Relaxed structures: P63mc GaN(10-10) on P4/ncc Sr3SiO5(110)

6 cells of GaN(10-10) on 1 of Sr3SiO5(110), with [1-210] along [1-10]; the film is strained by +4.1% and +2.2% in the plane and −1.7% along its normal. The learned potential PET-MAD placed the film on the substrate, for up to three pairs of terminations. DFT then relaxed up to 6 Å on each side of the interface, with the rest of the substrate held and the rest of the film rigid, and the same atoms of each slab alone.

The interface (84 Ga, 84 N, 80 O, 16 Si and 48 Sr atoms), relaxed in r2SCAN+rVV10:
312
Lattice="9.7616 0 0 0 10.7872 0 0 0 53.76" pbc="T T F"
Sr 5.077 8.151 7.265
O 7.12 8.698 7.655
O 7.098 2.834 7.797
Sr 7.771 0.193 7.946
Sr 7.636 5.139 8.102
Sr 4.956 2.614 8.435
O 5.276 6.203 8.67
O 4.321 9.67 8.865
O 0.051 0.911 8.971
O 0.006 4.439 9.004
O 6.069 0.807 9.646
O 3.73 4.256 9.841
Si 4.945 5.325 10.035
Si 4.733 10.724 10.054
Sr 8.052 2.581 10.241
Sr 1.747 2.79 10.193
O 8.455 6.396 10.241
Sr 6.831 8.172 10.181
Si 0.106 0.001 10.317
O 3.62 1.11 10.333
O 6.244 4.34 10.318
Si 9.751 5.402 10.312
Sr 2.94 8.051 10.336
O 1.29 9.719 10.5
O 8.436 10.006 10.507
O 1.313 6.277 10.625
O 4.702 6.388 11.25
O 5.005 9.794 11.375
O 0.271 1.13 11.503
O 9.517 4.33 11.54
Sr 4.853 2.706 11.992
Sr 9.745 8.091 11.971
Sr 2.423 0.048 12.592
O 7.274 2.366 12.596
O 2.456 3 12.614
Sr 7.34 5.355 12.568
O 7.282 7.873 12.647
Sr 2.447 5.46 12.7
O 2.506 8.277 12.701
Sr 7.285 10.704 12.682
Sr 0 2.697 13.265
Sr 4.881 8.09 13.265
O 4.632 0.995 13.802
O 5.129 4.399 13.802
O 0.248 6.388 13.802
O 9.513 9.792 13.802
O 1.274 0.995 14.827
O 8.488 4.399 14.827
O 3.607 6.388 14.827
O 6.154 9.792 14.827
Si 0 0 15.075
Si 4.881 0 15.075
Sr 3.071 2.697 15.075
Sr 6.69 2.697 15.075
Si 0 5.394 15.075
Si 4.881 5.394 15.075
Sr 1.81 8.09 15.075
Sr 7.952 8.09 15.075
O 8.488 0.995 15.323
O 1.274 4.399 15.323
O 6.154 6.388 15.323
O 3.607 9.792 15.323
O 5.129 0.995 16.349
O 4.632 4.399 16.349
O 9.513 6.388 16.349
O 0.248 9.792 16.349
Sr 0 2.697 16.885
Sr 4.881 8.09 16.885
Sr 7.321 0.075 17.515
O 2.44 2.415 17.515
O 7.321 2.979 17.515
Sr 2.44 5.318 17.515
Sr 7.321 5.469 17.515
O 2.44 7.809 17.515
O 7.321 8.372 17.515
Sr 2.44 10.712 17.515
Sr 4.881 2.697 18.146
Sr 0 8.09 18.146
O 9.513 0.995 18.682
O 0.248 4.399 18.682
O 5.129 6.388 18.682
O 4.632 9.792 18.682
O 6.154 0.995 19.707
O 3.607 4.399 19.707
O 8.488 6.388 19.707
O 1.274 9.792 19.707
Si 0 0 19.956
Si 4.881 0 19.956
Sr 1.81 2.697 19.956
Sr 7.952 2.697 19.956
Si 0 5.394 19.956
Si 4.881 5.394 19.956
Sr 3.071 8.09 19.956
Sr 6.69 8.09 19.956
O 3.607 0.995 20.204
O 6.154 4.399 20.204
O 1.274 6.388 20.204
O 8.488 9.792 20.204
O 0.248 0.995 21.229
O 9.513 4.399 21.229
O 4.632 6.388 21.229
O 5.129 9.792 21.229
Sr 4.88 2.686 21.718
Sr 0.003 8.079 21.787
Sr 2.452 5.468 22.333
O 7.388 7.857 22.343
Sr 7.336 10.728 22.319
Sr 2.465 0.047 22.393
O 2.426 3.037 22.411
O 2.386 8.299 22.403
O 7.337 2.416 22.455
Sr 7.287 5.314 22.457
Sr 9.758 2.735 23.061
Sr 4.855 8.084 23.083
O 4.599 1.034 23.477
O 5.104 4.282 23.468
O 0.282 6.229 23.629
O 9.448 9.873 23.713
O 1.386 1.068 24.426
O 6.231 9.965 24.424
O 3.527 6.174 24.596
O 6.138 6.424 24.575
Si 4.947 5.345 24.712
Sr 7.783 8.127 24.668
Si 4.86 10.776 24.724
Sr 6.634 2.587 24.842
Sr 3.145 2.71 24.766
O 8.514 4.323 24.809
Sr 1.865 7.989 24.78
O 3.645 9.678 24.816
Si 0.14 0.128 24.91
Si 9.684 5.452 25.035
O 8.741 1.201 25.353
O 1.191 4.516 25.583
O 4.814 0.972 26.023
O 4.874 4.344 25.995
O 9.348 6.691 26.064
O 0.68 9.933 26.108
Sr 9.677 2.909 26.862
Sr 2.935 10.528 27.106
Sr 2.961 5.227 27.151
O 1.916 1.957 27.669
Sr 9.677 8.468 27.667
O 2.079 7.47 27.766
Ga 1.768 1.468 29.43
N 1.771 4.926 29.531
N 4.957 4.932 29.55
N 8.269 4.851 29.529
Ga 1.834 6.862 29.501
N 1.744 10.3 29.543
N 4.957 10.296 29.52
N 8.287 10.256 29.533
Ga 4.973 1.344 29.761
Ga 8.254 1.301 29.808
Ga 4.988 6.749 29.836
Ga 8.245 6.653 29.863
N 0.112 2.206 30.302
N 6.62 2.189 30.31
Ga 0.169 4.234 30.311
Ga 6.602 4.207 30.251
N 0.116 7.606 30.308
N 6.638 7.597 30.336
Ga 6.607 9.614 30.265
N 3.381 2.209 30.37
Ga 3.35 4.21 30.355
N 3.404 7.617 30.433
Ga 3.345 9.611 30.357
Ga 0.17 9.672 30.422
Ga 0.143 1.518 32.203
Ga 3.357 1.495 32.21
Ga 6.621 1.492 32.242
N 0.126 4.892 32.209
N 3.373 4.889 32.24
N 6.626 4.883 32.187
Ga 0.152 6.888 32.202
Ga 3.364 6.881 32.246
N 3.373 10.291 32.236
N 6.626 10.28 32.187
Ga 6.627 6.88 32.264
N 0.122 10.305 32.261
N 1.746 2.208 33.069
N 5 2.197 33.068
N 8.258 2.2 33.056
Ga 1.747 4.218 33.082
Ga 5.004 4.212 33.074
Ga 8.254 4.219 33.063
N 1.744 7.601 33.075
N 5.008 7.595 33.081
N 8.268 7.591 33.058
Ga 1.758 9.613 33.093
Ga 5.003 9.612 33.074
Ga 8.244 9.61 33.078
Ga 1.749 1.508 34.904
Ga 5.003 1.508 34.904
Ga 8.257 1.508 34.904
N 1.749 4.892 34.916
N 5.003 4.892 34.916
N 8.257 4.892 34.916
Ga 1.749 6.902 34.904
Ga 5.003 6.902 34.904
Ga 8.257 6.902 34.904
N 1.749 10.286 34.916
N 5.003 10.286 34.916
N 8.257 10.286 34.916
N 0.122 2.196 35.783
N 3.376 2.196 35.783
N 6.63 2.196 35.783
Ga 0.122 4.205 35.794
Ga 3.376 4.205 35.794
Ga 6.63 4.205 35.794
N 0.122 7.59 35.783
N 3.376 7.59 35.783
N 6.63 7.59 35.783
Ga 0.122 9.599 35.794
Ga 3.376 9.599 35.794
Ga 6.63 9.599 35.794
Ga 0.122 1.508 37.614
Ga 3.376 1.508 37.614
Ga 6.63 1.508 37.614
N 0.122 4.892 37.626
N 3.376 4.892 37.626
N 6.63 4.892 37.626
Ga 0.122 6.902 37.614
Ga 3.376 6.902 37.614
Ga 6.63 6.902 37.614
N 0.122 10.286 37.626
N 3.376 10.286 37.626
N 6.63 10.286 37.626
N 1.749 2.196 38.493
N 5.003 2.196 38.493
N 8.257 2.196 38.493
Ga 1.749 4.205 38.505
Ga 5.003 4.205 38.505
Ga 8.257 4.205 38.505
N 1.749 7.59 38.493
N 5.003 7.59 38.493
N 8.257 7.59 38.493
Ga 1.749 9.599 38.505
Ga 5.003 9.599 38.505
Ga 8.257 9.599 38.505
Ga 1.749 1.508 40.324
Ga 5.003 1.508 40.324
Ga 8.257 1.508 40.324
N 1.749 4.892 40.336
N 5.003 4.892 40.336
N 8.257 4.892 40.336
Ga 1.749 6.902 40.324
Ga 5.003 6.902 40.324
Ga 8.257 6.902 40.324
N 1.749 10.286 40.336
N 5.003 10.286 40.336
N 8.257 10.286 40.336
N 0.122 2.196 41.203
N 3.376 2.196 41.203
N 6.63 2.196 41.203
Ga 0.122 4.205 41.215
Ga 3.376 4.205 41.215
Ga 6.63 4.205 41.215
N 0.122 7.59 41.203
N 3.376 7.59 41.203
N 6.63 7.59 41.203
Ga 0.122 9.599 41.215
Ga 3.376 9.599 41.215
Ga 6.63 9.599 41.215
Ga 0.123 1.527 43.045
Ga 3.377 1.527 43.045
Ga 6.631 1.527 43.045
Ga 0.123 6.921 43.045
Ga 3.377 6.921 43.045
Ga 6.631 6.921 43.045
N 0.122 4.903 43.054
N 3.376 4.903 43.054
N 6.63 4.903 43.054
N 0.122 10.297 43.054
N 3.376 10.297 43.054
N 6.63 10.297 43.054
N 1.75 2.199 43.901
N 5.004 2.199 43.901
N 8.258 2.199 43.901
Ga 1.75 4.187 43.871
Ga 5.004 4.187 43.871
Ga 8.258 4.187 43.871
N 1.75 7.592 43.901
N 5.004 7.592 43.901
N 8.258 7.592 43.901
Ga 1.75 9.581 43.871
Ga 5.004 9.581 43.871
Ga 8.258 9.581 43.871
Ga 1.752 1.548 45.825
Ga 5.006 1.548 45.825
Ga 8.26 1.548 45.825
N 1.751 4.93 45.787
N 5.005 4.93 45.787
N 8.259 4.93 45.787
Ga 1.752 6.941 45.825
Ga 5.006 6.941 45.825
Ga 8.26 6.941 45.825
N 1.751 10.323 45.787
N 5.005 10.323 45.787
N 8.259 10.323 45.787
Ga 0.124 4.053 46.33
Ga 3.378 4.053 46.33
Ga 6.632 4.053 46.33
Ga 0.124 9.446 46.33
Ga 3.378 9.446 46.33
Ga 6.632 9.446 46.33
N 0.124 2.239 46.542
N 3.378 2.239 46.542
N 6.632 2.239 46.542
N 0.124 7.633 46.542
N 3.378 7.633 46.542
N 6.632 7.633 46.542

The strained slab of P63mc GaN(10-10) alone (84 Ga and 84 N atoms), relaxed in r2SCAN+rVV10:
168
Lattice="9.7616 0 0 0 10.7872 0 0 0 30.24" pbc="T T F"
N 1.74 4.936 6.65
N 4.993 4.936 6.65
N 8.247 4.936 6.65
N 1.74 10.329 6.65
N 4.994 10.329 6.65
N 8.248 10.329 6.65
Ga 1.74 1.355 6.846
Ga 4.993 1.355 6.846
Ga 8.247 1.355 6.846
Ga 1.739 6.749 6.846
Ga 4.993 6.749 6.846
Ga 8.247 6.749 6.846
N 0.113 2.233 7.393
N 3.366 2.233 7.393
N 6.62 2.233 7.393
Ga 0.113 4.244 7.351
Ga 3.366 4.244 7.351
Ga 6.62 4.244 7.351
N 0.112 7.627 7.393
N 3.366 7.627 7.393
N 6.62 7.627 7.393
Ga 0.113 9.637 7.351
Ga 3.367 9.637 7.351
Ga 6.621 9.637 7.351
Ga 0.113 1.492 9.301
Ga 3.366 1.492 9.301
Ga 6.62 1.493 9.301
N 0.112 4.897 9.282
N 3.367 4.896 9.282
N 6.621 4.897 9.282
Ga 0.113 6.886 9.301
Ga 3.366 6.886 9.301
Ga 6.62 6.886 9.301
N 0.112 10.29 9.282
N 3.367 10.29 9.282
N 6.621 10.29 9.282
N 1.74 2.208 10.126
N 4.993 2.208 10.126
N 8.247 2.208 10.126
Ga 1.739 4.229 10.131
Ga 4.994 4.229 10.131
Ga 8.247 4.228 10.131
N 1.74 7.602 10.126
N 4.993 7.602 10.126
N 8.247 7.602 10.126
Ga 1.739 9.622 10.131
Ga 4.994 9.622 10.131
Ga 8.247 9.622 10.131
Ga 1.739 1.513 11.964
Ga 4.993 1.513 11.964
Ga 8.247 1.513 11.964
N 1.74 4.897 11.976
N 4.994 4.897 11.976
N 8.247 4.897 11.976
Ga 1.739 6.907 11.964
Ga 4.993 6.907 11.964
Ga 8.247 6.907 11.964
N 1.74 10.291 11.976
N 4.994 10.291 11.976
N 8.247 10.291 11.976
N 0.113 2.201 12.844
N 3.367 2.201 12.844
N 6.621 2.201 12.844
N 0.113 7.595 12.844
N 3.367 7.595 12.844
N 6.621 7.595 12.844
Ga 0.113 4.21 12.855
Ga 3.366 4.21 12.855
Ga 6.62 4.21 12.855
Ga 0.113 9.604 12.855
Ga 3.366 9.604 12.855
Ga 6.62 9.604 12.855
Ga 0.113 1.513 14.675
Ga 3.366 1.513 14.675
Ga 6.62 1.513 14.675
N 0.113 4.897 14.686
N 3.367 4.897 14.686
N 6.62 4.897 14.686
Ga 0.113 6.907 14.675
Ga 3.366 6.907 14.675
Ga 6.62 6.907 14.675
N 0.113 10.291 14.686
N 3.367 10.291 14.686
N 6.62 10.291 14.686
N 1.74 2.201 15.554
N 4.994 2.201 15.554
N 8.247 2.201 15.554
Ga 1.74 4.21 15.565
Ga 4.993 4.21 15.565
Ga 8.247 4.21 15.565
N 1.74 7.595 15.554
N 4.994 7.595 15.554
N 8.247 7.595 15.554
Ga 1.74 9.604 15.565
Ga 4.993 9.604 15.565
Ga 8.247 9.604 15.565
Ga 1.739 1.513 17.385
Ga 4.993 1.513 17.385
Ga 8.247 1.513 17.385
N 1.74 4.897 17.397
N 4.994 4.897 17.397
N 8.247 4.897 17.397
Ga 1.739 6.907 17.385
Ga 4.993 6.907 17.385
Ga 8.247 6.907 17.385
N 1.74 10.291 17.397
N 4.994 10.291 17.397
N 8.247 10.291 17.397
N 0.113 2.201 18.264
N 3.367 2.201 18.264
N 6.621 2.201 18.264
Ga 0.113 4.21 18.275
Ga 3.366 4.21 18.275
Ga 6.62 4.21 18.275
N 0.113 7.595 18.264
N 3.367 7.595 18.264
N 6.621 7.595 18.264
Ga 0.113 9.604 18.275
Ga 3.366 9.604 18.275
Ga 6.62 9.604 18.275
Ga 0.114 1.532 20.106
Ga 3.368 1.532 20.106
Ga 6.622 1.532 20.106
N 0.113 4.908 20.114
N 3.367 4.908 20.114
N 6.621 4.908 20.114
Ga 0.114 6.926 20.106
Ga 3.368 6.926 20.106
Ga 6.622 6.926 20.106
N 0.113 10.302 20.114
N 3.367 10.302 20.114
N 6.621 10.302 20.114
Ga 1.74 4.192 20.932
Ga 4.994 4.192 20.932
Ga 8.248 4.192 20.932
Ga 1.74 9.586 20.932
Ga 4.994 9.586 20.932
Ga 8.248 9.586 20.932
N 1.741 2.204 20.962
N 4.994 2.204 20.962
N 8.248 2.204 20.962
N 1.741 7.597 20.962
N 4.994 7.597 20.962
N 8.248 7.597 20.962
N 1.742 4.935 22.847
N 4.996 4.935 22.847
N 8.25 4.935 22.847
N 1.742 10.328 22.847
N 4.996 10.328 22.847
N 8.25 10.328 22.847
Ga 1.743 1.553 22.886
Ga 4.997 1.553 22.886
Ga 8.251 1.553 22.886
Ga 1.743 6.947 22.886
Ga 4.997 6.947 22.886
Ga 8.251 6.947 22.886
Ga 0.115 4.058 23.39
Ga 3.369 4.058 23.39
Ga 6.622 4.058 23.39
Ga 0.115 9.451 23.39
Ga 3.369 9.451 23.39
Ga 6.622 9.451 23.39
N 0.115 2.244 23.603
N 3.369 2.244 23.603
N 6.622 2.244 23.603
N 0.115 7.638 23.603
N 3.369 7.638 23.603
N 6.622 7.638 23.603

The interface (84 Ga, 84 N, 80 O, 16 Si and 48 Sr atoms), relaxed in r2SCAN+rVV10:
312
Lattice="9.7616 0 0 0 10.7872 0 0 0 51.84" pbc="T T F"
O 6.823 2.917 6.762
O 7.824 8.396 6.752
Sr 7.28 5.255 6.938
Sr 7.367 10.729 6.931
Sr 4.749 2.405 7.262
Sr 0.114 7.836 7.261
O 9.662 4.803 7.584
O 4.971 10.264 7.564
O 9.488 0.909 7.78
O 5.175 6.287 7.765
O 3.806 4.108 8.793
O 1.08 9.508 8.807
Sr 7.974 2.668 9.002
Si 4.896 5.316 9.031
Sr 6.672 8.075 8.966
Si 9.753 10.717 9.043
Si 4.853 0.073 9.061
Sr 1.767 2.731 9.14
Si 0.02 5.46 9.054
O 8.55 6.54 9.148
Sr 3.108 8.113 9.141
O 6.092 1.139 9.195
O 3.524 0.998 9.3
O 1.353 6.383 9.281
O 6.298 4.517 9.382
O 8.35 9.922 9.391
O 9.683 4.288 10.187
O 4.945 9.66 10.164
O 0.391 0.925 10.291
O 4.489 6.309 10.278
Sr 4.915 2.737 10.854
Sr 9.722 8.127 10.853
Sr 2.449 0.073 11.507
O 7.398 2.451 11.525
O 2.43 2.983 11.48
Sr 7.368 5.364 11.482
Sr 2.429 5.469 11.505
O 7.244 7.842 11.517
O 2.448 8.368 11.479
Sr 7.269 10.756 11.482
Sr 0 2.697 12.117
Sr 4.881 8.09 12.117
O 4.632 0.995 12.653
O 5.129 4.399 12.653
O 0.248 6.388 12.653
O 9.513 9.792 12.653
O 1.274 0.995 13.678
O 8.488 4.399 13.678
O 3.607 6.388 13.678
O 6.154 9.792 13.678
Si 0 0 13.927
Si 4.881 0 13.927
Sr 3.071 2.697 13.927
Sr 6.69 2.697 13.927
Si 0 5.394 13.927
Si 4.881 5.394 13.927
Sr 1.81 8.09 13.927
Sr 7.952 8.09 13.927
O 8.488 0.995 14.175
O 1.274 4.399 14.175
O 6.154 6.388 14.175
O 3.607 9.792 14.175
O 5.129 0.995 15.2
O 4.632 4.399 15.2
O 9.513 6.388 15.2
O 0.248 9.792 15.2
Sr 0 2.697 15.736
Sr 4.881 8.09 15.736
Sr 7.321 0.075 16.367
O 2.44 2.415 16.367
O 7.321 2.979 16.367
Sr 2.44 5.318 16.367
Sr 7.321 5.469 16.367
O 2.44 7.809 16.367
O 7.321 8.372 16.367
Sr 2.44 10.712 16.367
Sr 4.881 2.697 16.998
Sr 0 8.09 16.998
O 9.513 0.995 17.534
O 0.248 4.399 17.534
O 5.129 6.388 17.534
O 4.632 9.792 17.534
O 6.154 0.995 18.559
O 3.607 4.399 18.559
O 8.488 6.388 18.559
O 1.274 9.792 18.559
Si 0 0 18.807
Si 4.881 0 18.807
Sr 1.81 2.697 18.807
Sr 7.952 2.697 18.807
Si 0 5.394 18.807
Si 4.881 5.394 18.807
Sr 3.071 8.09 18.807
Sr 6.69 8.09 18.807
O 3.607 0.995 19.056
O 6.154 4.399 19.056
O 1.274 6.388 19.056
O 8.488 9.792 19.056
O 0.248 0.995 20.081
O 9.513 4.399 20.081
O 4.632 6.388 20.081
O 5.129 9.792 20.081
Sr 4.888 2.742 20.612
Sr 9.755 8.136 20.611
Sr 2.481 0.053 21.217
Sr 7.383 5.33 21.23
Sr 2.4 5.447 21.216
Sr 7.261 10.724 21.23
O 7.312 2.431 21.287
O 2.508 2.965 21.254
O 7.332 7.824 21.286
O 2.374 8.359 21.254
Sr 0.024 2.661 21.902
Sr 4.859 8.054 21.902
O 4.745 0.976 22.389
O 5.324 4.52 22.396
O 0.137 6.368 22.389
O 9.322 9.915 22.395
O 1.388 0.88 23.346
O 3.494 6.271 23.344
O 8.42 4.424 23.549
O 6.225 9.818 23.547
Sr 6.604 2.675 23.637
Sr 8.041 8.068 23.636
Si 9.753 0.061 23.68
Sr 3.111 2.634 23.715
Si 9.758 5.363 23.675
Si 4.891 5.456 23.68
Sr 1.775 8.026 23.716
Si 4.887 10.756 23.674
O 1.195 4.222 23.772
O 3.689 9.615 23.771
O 8.681 1.278 23.988
O 5.963 6.673 23.988
O 4.597 4.381 24.856
O 0.287 9.774 24.855
O 4.749 0.907 24.98
O 0.136 6.303 24.98
Sr 9.585 3.006 25.499
Sr 5.067 8.404 25.5
Sr 2.505 5.31 25.759
Sr 2.38 10.703 25.758
O 1.985 2.271 26.172
O 2.909 7.662 26.171
Ga 2.404 2.499 27.97
Ga 2.51 7.892 27.972
N 8.992 4.23 28.067
N 2.469 4.398 28.143
N 5.689 9.624 28.066
N 2.449 9.792 28.143
N 5.713 4.325 28.159
N 8.969 9.72 28.16
Ga 5.663 2.501 28.306
Ga 9.017 7.895 28.305
Ga 8.945 2.436 28.541
Ga 5.736 7.83 28.539
N 4.04 1.647 28.839
Ga 7.363 4.976 28.83
N 0.876 7.04 28.841
Ga 7.318 10.37 28.83
N 0.841 1.634 28.945
N 7.277 1.595 28.906
Ga 0.842 5.024 28.886
Ga 4.087 5.024 28.915
N 4.078 7.028 28.942
N 7.404 6.988 28.907
Ga 0.833 10.418 28.919
Ga 4.076 10.418 28.883
Ga 4.051 2.35 30.735
Ga 0.867 7.743 30.736
Ga 7.304 2.345 30.827
Ga 0.865 2.353 30.793
N 4.085 4.339 30.795
N 7.354 4.338 30.766
N 0.83 4.351 30.777
Ga 4.054 7.747 30.791
Ga 7.377 7.738 30.827
N 0.834 9.732 30.796
N 4.09 9.745 30.776
N 7.327 9.731 30.766
N 2.465 1.638 31.633
N 5.682 1.639 31.622
N 8.961 1.643 31.62
Ga 2.46 5.019 31.634
Ga 5.718 5.013 31.626
Ga 8.971 5.016 31.635
N 2.455 7.032 31.633
N 5.719 7.037 31.619
N 8.998 7.032 31.622
Ga 2.46 10.412 31.634
Ga 5.709 10.41 31.635
Ga 8.962 10.407 31.627
Ga 2.459 2.333 33.461
Ga 5.713 2.333 33.461
Ga 8.967 2.333 33.461
N 2.46 4.342 33.473
N 5.714 4.342 33.473
N 8.967 4.342 33.473
Ga 2.459 7.726 33.461
Ga 5.713 7.726 33.461
Ga 8.967 7.726 33.461
N 2.46 9.736 33.473
N 5.714 9.736 33.473
N 8.967 9.736 33.473
N 0.833 1.645 34.34
N 4.087 1.645 34.34
N 7.34 1.645 34.34
N 0.833 7.039 34.34
N 4.087 7.039 34.34
N 7.34 7.039 34.34
Ga 0.833 5.03 34.351
Ga 4.087 5.03 34.351
Ga 7.34 5.03 34.351
Ga 0.833 10.423 34.351
Ga 4.087 10.423 34.351
Ga 7.34 10.423 34.351
Ga 0.833 2.333 36.171
Ga 4.086 2.333 36.171
Ga 7.34 2.333 36.171
N 0.833 4.342 36.183
N 4.087 4.342 36.183
N 7.34 4.342 36.183
Ga 0.833 7.726 36.171
Ga 4.086 7.726 36.171
Ga 7.34 7.726 36.171
N 0.833 9.736 36.183
N 4.087 9.736 36.183
N 7.34 9.736 36.183
N 2.46 1.645 37.05
N 5.714 1.645 37.05
N 8.967 1.645 37.05
Ga 2.46 5.03 37.062
Ga 5.714 5.03 37.062
Ga 8.967 5.03 37.062
N 2.46 7.039 37.05
N 5.714 7.039 37.05
N 8.967 7.039 37.05
Ga 2.46 10.423 37.062
Ga 5.714 10.423 37.062
Ga 8.967 10.423 37.062
Ga 2.459 2.333 38.881
Ga 5.713 2.333 38.881
Ga 8.967 2.333 38.881
N 2.46 4.342 38.893
N 5.714 4.342 38.893
N 8.967 4.342 38.893
Ga 2.459 7.726 38.881
Ga 5.713 7.726 38.881
Ga 8.967 7.726 38.881
N 2.46 9.736 38.893
N 5.714 9.736 38.893
N 8.967 9.736 38.893
N 0.833 1.645 39.76
N 4.087 1.645 39.76
N 7.34 1.645 39.76
Ga 0.833 5.03 39.772
Ga 4.087 5.03 39.772
Ga 7.34 5.03 39.772
N 0.833 7.039 39.76
N 4.087 7.039 39.76
N 7.34 7.039 39.76
Ga 0.833 10.423 39.772
Ga 4.087 10.423 39.772
Ga 7.34 10.423 39.772
Ga 0.834 2.314 41.602
Ga 4.088 2.314 41.602
Ga 7.342 2.314 41.602
N 0.833 4.332 41.611
N 4.087 4.332 41.611
N 7.34 4.332 41.611
Ga 0.834 7.708 41.602
Ga 4.088 7.708 41.602
Ga 7.342 7.708 41.602
N 0.833 9.725 41.611
N 4.087 9.725 41.611
N 7.34 9.725 41.611
Ga 2.46 5.048 42.428
Ga 5.714 5.048 42.428
Ga 8.968 5.048 42.428
Ga 2.46 10.441 42.428
Ga 5.714 10.441 42.428
Ga 8.968 10.441 42.428
N 2.461 1.643 42.458
N 5.714 1.643 42.458
N 8.968 1.643 42.458
N 2.461 7.036 42.458
N 5.714 7.036 42.458
N 8.968 7.036 42.458
N 2.462 4.305 44.344
N 5.716 4.305 44.344
N 8.97 4.305 44.344
N 2.462 9.699 44.344
N 5.716 9.699 44.344
N 8.97 9.699 44.344
Ga 2.463 2.293 44.382
Ga 5.717 2.293 44.382
Ga 8.971 2.293 44.382
Ga 2.463 7.687 44.382
Ga 5.717 7.687 44.382
Ga 8.971 7.687 44.382
Ga 0.835 5.182 44.886
Ga 4.088 5.182 44.886
Ga 7.342 5.182 44.886
Ga 0.835 10.576 44.886
Ga 4.088 10.576 44.886
Ga 7.342 10.576 44.886
N 0.835 1.602 45.099
N 4.088 1.602 45.099
N 7.342 1.602 45.099
N 0.835 6.995 45.099
N 4.088 6.995 45.099
N 7.342 6.995 45.099
